Relaxed structures from a DFT study of these cases:
- the reaction Mo(hfac)* + Hhfac(g) → Mo(hfac)2* + 0.5 H2(g) at the added Mo atom (originally bonded to 4 Mo) on Mo(110) with an adatom
- the reaction Mo(hfac)2* → Mo(hfac)2(g) at the added Mo atom (originally bonded to 4 Mo) on Mo(110) with an adatom
- the reaction Mo* + 2 Hhfac(g) → Mo(hfac)2(g) + H2(g) at the added Mo atom (originally bonded to 4 Mo) on Mo(110) with an adatom
- the etch reaction Mo(s) + 2 Hhfac(g) → Mo(hfac)2(g) + H2(g) of bulk Mo (Im-3m)
- the added Mo atom (originally bonded to 4 Mo) carrying 2 hfac on Mo(110) with an adatom
- the added Mo atom (originally bonded to 4 Mo) carrying 1 hfac on Mo(110) with an adatom

They can include metastable forms and reference structures, such as a clean host or a free molecule. Learned potentials proposed many of the starting structures, and made any amorphous part.

A slab (C10F12H2Mo76O4, net moment 0.6 μB), relaxed in r2SCAN+rVV10 with the first 25 atoms held:
104
Lattice="15.7201 0 0 7.8601 11.1158 0 0 0 25" pbc="T T F"
Mo 0 0 6
Mo 3.144 0 6
Mo 6.288 0 6
Mo 9.432 0 6
Mo 12.576 0 6
Mo 1.572 2.223 6
Mo 4.716 2.223 6
Mo 7.86 2.223 6
Mo 11.004 2.223 6
Mo 14.148 2.223 6
Mo 3.144 4.446 6
Mo 6.288 4.446 6
Mo 9.432 4.446 6
Mo 12.576 4.446 6
Mo 15.72 4.446 6
Mo 4.716 6.67 6
Mo 7.86 6.67 6
Mo 11.004 6.67 6
Mo 14.148 6.67 6
Mo 17.292 6.67 6
Mo 6.288 8.893 6
Mo 9.432 8.893 6
Mo 12.576 8.893 6
Mo 15.72 8.893 6
Mo 18.864 8.893 6
Mo 1.569 0.006 8.129
Mo 7.864 0.01 8.139
Mo 11.005 0 8.148
Mo 14.141 0.004 8.138
Mo 3.133 2.217 8.145
Mo 6.239 2.219 8.096
Mo 4.68 4.44 8.117
Mo 7.82 4.418 8.147
Mo 11.012 4.452 8.112
Mo 9.398 6.66 8.12
Mo 12.587 6.674 8.143
Mo 15.751 6.657 8.122
Mo 7.865 8.892 8.139
Mo 11.016 8.903 8.135
Mo 14.175 8.891 8.102
Mo 17.302 8.903 8.139
Mo 20.45 8.887 8.141
Mo 12.577 11.088 8.145
Mo 9.425 2.208 8.173
Mo 12.577 2.247 8.161
Mo 15.71 2.229 8.15
Mo 17.29 4.439 8.154
Mo 14.171 4.461 8.154
Mo 6.277 6.646 8.172
Mo 18.866 6.665 8.157
Mo 4.686 2.203 10.242
Mo 15.756 8.925 10.246
Mo 3.126 0.003 10.304
Mo 12.572 0.009 10.288
Mo 15.703 0.005 10.293
Mo 1.568 2.207 10.285
Mo 10.991 2.16 10.341
Mo 14.141 2.192 10.274
Mo 3.173 4.44 10.278
Mo 9.488 4.443 10.275
Mo 15.719 4.404 10.333
Mo 7.891 6.718 10.316
Mo 10.968 6.744 10.257
Mo 14.184 6.688 10.315
Mo 17.314 6.677 10.256
Mo 20.439 6.679 10.295
Mo 6.286 8.879 10.281
Mo 18.89 8.895 10.291
Mo 9.427 8.958 10.263
Mo 14.144 11.097 10.285
Mo 7.762 2.118 10.376
Mo 6.302 4.409 10.412
Mo 17.302 11.044 10.371
Mo 12.547 4.461 10.454
Mo 12.649 8.871 10.483
O 9.896 3.17 12.028
O 8.616 5.509 12
C 8.651 2.546 12.319
C 7.392 4.846 12.327
Mo 10.785 5.172 12.3
C 7.442 3.376 12.378
C 13.781 6.074 12.403
O 10.991 7.204 12.357
O 12.824 5.037 12.49
C 13.423 7.499 12.464
C 12.082 8.076 12.492
F 15.543 4.527 12.794
F 9.618 0.461 12.921
H 6.657 2.94 12.988
H 14.161 8.107 12.975
C 14.924 5.669 13.296
C 8.831 1.501 13.382
F 15.884 6.593 13.401
F 6.679 6.822 13.43
F 10.665 9.729 13.43
C 6.825 5.494 13.566
C 11.805 9.037 13.622
F 7.678 0.96 13.776
F 12.802 9.924 13.779
F 5.634 4.975 13.895
F 9.467 1.97 14.465
F 14.539 5.339 14.53
F 7.653 5.307 14.625
F 11.661 8.384 14.797

A slab (C10F12H2Mo76O4, net moment 0.2 μB), relaxed in r2SCAN+rVV10 with the first 25 atoms held:
104
Lattice="15.7201 0 0 7.8601 11.1158 0 0 0 25" pbc="T T F"
Mo 0 0 6
Mo 3.144 0 6
Mo 6.288 0 6
Mo 9.432 0 6
Mo 12.576 0 6
Mo 1.572 2.223 6
Mo 4.716 2.223 6
Mo 7.86 2.223 6
Mo 11.004 2.223 6
Mo 14.148 2.223 6
Mo 3.144 4.446 6
Mo 6.288 4.446 6
Mo 9.432 4.446 6
Mo 12.576 4.446 6
Mo 15.72 4.446 6
Mo 4.716 6.67 6
Mo 7.86 6.67 6
Mo 11.004 6.67 6
Mo 14.148 6.67 6
Mo 17.292 6.67 6
Mo 6.288 8.893 6
Mo 9.432 8.893 6
Mo 12.576 8.893 6
Mo 15.72 8.893 6
Mo 18.864 8.893 6
Mo 1.564 0 8.146
Mo 7.861 0.013 8.145
Mo 11.012 0 8.146
Mo 14.148 0 8.148
Mo 3.125 2.217 8.148
Mo 6.241 2.22 8.094
Mo 9.42 2.186 8.148
Mo 7.826 4.425 8.121
Mo 11.036 4.447 8.115
Mo 4.681 4.451 8.122
Mo 9.4 6.668 8.116
Mo 12.609 6.691 8.121
Mo 15.754 6.665 8.122
Mo 11.016 8.929 8.148
Mo 14.195 8.896 8.095
Mo 17.311 8.9 8.148
Mo 12.574 11.102 8.145
Mo 12.572 2.24 8.172
Mo 15.703 2.227 8.151
Mo 17.286 4.445 8.16
Mo 14.166 4.461 8.152
Mo 6.27 6.656 8.153
Mo 18.87 6.671 8.16
Mo 7.864 8.875 8.172
Mo 20.453 8.889 8.15
Mo 4.687 2.208 10.236
Mo 9.499 4.378 10.163
Mo 10.938 6.737 10.163
Mo 15.748 8.91 10.238
Mo 3.136 0.037 10.34
Mo 6.287 -0.001 10.289
Mo 12.58 0.016 10.293
Mo 17.27 2.214 10.289
Mo 14.123 2.252 10.283
Mo 15.707 4.424 10.322
Mo 3.155 4.452 10.28
Mo 17.28 6.664 10.28
Mo 20.449 6.691 10.323
Mo 6.313 8.864 10.283
Mo 18.887 8.902 10.289
Mo 7.856 11.098 10.293
Mo 17.299 11.078 10.347
Mo 10.975 2.145 10.351
Mo 7.767 2.179 10.408
Mo 6.332 4.436 10.36
Mo 12.546 4.481 10.429
Mo 7.891 6.634 10.428
Mo 14.104 6.679 10.36
Mo 12.669 8.936 10.413
Mo 9.462 8.971 10.355
O 9.849 3.411 12.068
O 10.586 7.702 12.069
Mo 10.217 5.557 12.166
C 8.61 2.774 12.348
C 7.375 3.572 12.394
C 7.134 5.036 12.393
O 12.252 5.133 12.447
O 8.181 5.978 12.446
C 13.301 6.074 12.392
C 13.061 7.538 12.393
C 11.826 8.337 12.352
H 6.608 3.051 12.957
F 14.939 4.46 13.05
F 5.492 6.648 13.045
H 13.827 8.058 12.959
F 9.686 0.794 13.089
F 10.731 10.291 13.13
C 6.09 5.476 13.409
C 14.343 5.634 13.41
C 8.802 1.769 13.455
C 11.634 9.328 13.471
F 5.104 4.581 13.569
F 15.331 6.527 13.568
F 7.662 1.156 13.794
F 12.771 9.953 13.801
F 9.314 2.331 14.564
F 13.798 5.421 14.616
F 6.633 5.695 14.615
F 11.149 8.744 14.583

A slab (C10F12H2Mo76O4, net moment 1 μB), relaxed in r2SCAN+rVV10 with the first 25 atoms held:
104
Lattice="15.7201 0 0 7.8601 11.1158 0 0 0 25" pbc="T T F"
Mo 0 0 6
Mo 3.144 0 6
Mo 6.288 0 6
Mo 9.432 0 6
Mo 12.576 0 6
Mo 1.572 2.223 6
Mo 4.716 2.223 6
Mo 7.86 2.223 6
Mo 11.004 2.223 6
Mo 14.148 2.223 6
Mo 3.144 4.446 6
Mo 6.288 4.446 6
Mo 9.432 4.446 6
Mo 12.576 4.446 6
Mo 15.72 4.446 6
Mo 4.716 6.67 6
Mo 7.86 6.67 6
Mo 11.004 6.67 6
Mo 14.148 6.67 6
Mo 17.292 6.67 6
Mo 6.288 8.893 6
Mo 9.432 8.893 6
Mo 12.576 8.893 6
Mo 15.72 8.893 6
Mo 18.864 8.893 6
Mo 7.852 0.009 8.138
Mo 11.003 0.014 8.149
Mo 6.262 2.215 8.113
Mo 12.59 2.244 8.136
Mo 15.725 2.22 8.148
Mo 7.807 4.425 8.126
Mo 11.004 4.446 8.102
Mo 14.201 4.468 8.126
Mo 9.418 6.648 8.136
Mo 6.283 6.672 8.148
Mo 15.746 6.678 8.113
Mo 7.864 8.895 8.135
Mo 11.005 8.879 8.149
Mo 14.157 8.883 8.138
Mo 20.436 8.899 8.138
Mo 9.432 11.11 8.138
Mo 22.005 11.113 8.135
Mo 3.148 2.212 8.151
Mo 9.433 2.223 8.161
Mo 17.309 4.442 8.151
Mo 4.698 4.451 8.151
Mo 12.574 6.67 8.161
Mo 18.861 6.681 8.151
Mo 17.286 8.932 8.157
Mo 12.583 11.076 8.157
Mo 4.692 2.203 10.249
Mo 14.191 2.194 10.249
Mo 7.817 6.699 10.249
Mo 17.317 6.69 10.249
Mo 1.588 2.204 10.287
Mo 7.809 2.203 10.346
Mo 3.144 4.447 10.28
Mo 12.646 4.434 10.337
Mo 15.764 4.426 10.302
Mo 6.244 4.468 10.302
Mo 9.363 4.459 10.337
Mo 14.199 6.69 10.345
Mo 20.421 6.688 10.287
Mo 9.413 8.935 10.281
Mo 18.879 8.915 10.273
Mo 22.001 8.9 10.29
Mo 15.736 8.958 10.262
Mo 7.867 11.109 10.291
Mo 10.99 11.093 10.273
Mo 14.132 11.05 10.263
Mo 20.455 11.074 10.281
Mo 11.089 2.219 10.37
Mo 10.918 6.674 10.37
Mo 9.437 0.133 10.512
Mo 12.571 8.759 10.511
Mo 11.005 4.444 12.309
C 8.165 2.967 12.389
O 8.983 4.115 12.409
O 13.027 4.776 12.409
C 13.843 5.926 12.388
C 10.148 1.326 12.462
C 8.719 1.609 12.51
O 11.069 2.375 12.478
O 10.938 6.514 12.478
C 13.288 7.283 12.51
C 11.858 7.564 12.46
F 6.293 4.346 12.811
F 15.716 4.548 12.81
H 8.124 0.923 13.104
H 13.881 7.969 13.105
F 10.075 8.952 13.189
F 19.789 11.051 13.192
C 7.009 3.264 13.3
C 15.001 5.631 13.299
C 10.651 0.29 13.441
F 6.141 2.254 13.421
F 15.869 6.641 13.417
C 11.353 8.601 13.438
F 12.104 9.722 13.402
F 17.757 10.286 13.407
F 7.386 3.621 14.533
F 14.625 5.274 14.533
F 10.62 0.749 14.704
F 11.386 8.143 14.701

A molecule (C10F12H2MoO4, net moment 4 μB), relaxed in r2SCAN+rVV10:
29
C10F12H2MoO4
Mo -0.004 -0.008 0.001
O 0.658 0.199 1.955
C -0.017 0.57 2.961
C 0.81 0.606 4.251
F 1.847 1.441 4.109
F 1.293 -0.613 4.52
F 0.095 1.011 5.308
C -1.363 0.926 3.004
C -2.18 0.915 1.875
C -3.652 1.318 2.011
F -3.92 2.357 1.211
F -3.976 1.665 3.263
F -4.442 0.299 1.648
O -1.864 0.6 0.689
H -1.79 1.222 3.948
O 1.857 -0.61 -0.687
C 2.178 -0.914 -1.874
C 3.653 -1.31 -2.008
F 3.916 -2.368 -1.23
F 3.987 -1.628 -3.265
F 4.437 -0.3 -1.614
C 1.365 -0.921 -3.005
C 0.016 -0.574 -2.963
C -0.809 -0.61 -4.254
F -1.833 -1.462 -4.121
F -0.086 -0.993 -5.314
F -1.31 0.604 -4.512
O -0.664 -0.214 -1.956
H 1.796 -1.207 -3.95

A molecule (C10F12H2MoO4, net moment 2 μB), relaxed in r2SCAN+rVV10:
29
C10F12H2MoO4
Mo 0.041 -0.04 0.002
O -0.405 1.382 -1.291
C 0.106 1.699 -2.43
C -0.591 2.86 -3.11
F -0.041 3.145 -4.298
F -1.888 2.582 -3.311
F -0.528 3.963 -2.349
C 1.2 1.066 -3.008
C 1.843 0.008 -2.382
C 3.04 -0.68 -3.004
F 4.119 -0.563 -2.215
F 2.802 -1.99 -3.169
F 3.345 -0.161 -4.201
O 1.502 -0.476 -1.236
H 1.562 1.411 -3.963
O -1.442 0.46 1.204
C -1.813 0.003 2.349
C -3.008 0.724 2.938
F -2.743 2.03 3.095
F -4.07 0.625 2.124
F -3.354 0.225 4.132
C -1.206 -1.059 3.008
C -0.117 -1.726 2.465
C 0.543 -2.89 3.176
F 0.478 -4.002 2.428
F -0.04 -3.148 4.353
F 1.84 -2.633 3.403
O 0.421 -1.437 1.329
H -1.596 -1.379 3.961

A molecule (C10F12H2MoO4), relaxed in r2SCAN+rVV10:
29
C10F12H2MoO4
Mo 0.01 0.013 -0.017
O -1.741 0.744 0.086
C -2.825 0.658 -0.647
C -3.989 1.45 -0.117
F -3.669 2.746 0.032
F -4.371 0.998 1.091
F -5.044 1.373 -0.939
C -2.884 -0.108 -1.795
C -1.787 -0.826 -2.235
C -1.793 -1.673 -3.478
F -1.457 -2.943 -3.203
F -3.002 -1.679 -4.056
F -0.905 -1.216 -4.378
O -0.642 -0.816 -1.599
H -3.803 -0.147 -2.359
O 0.963 1.261 1.055
C 2.079 1.231 1.741
C 2.404 2.52 2.443
F 1.412 2.889 3.269
F 2.575 3.522 1.562
F 3.527 2.411 3.166
C 2.883 0.108 1.796
C 2.542 -1.052 1.127
C 3.372 -2.305 1.16
F 2.695 -3.319 1.728
F 4.501 -2.122 1.858
F 3.707 -2.701 -0.078
O 1.447 -1.154 0.414
H 3.795 0.138 2.373
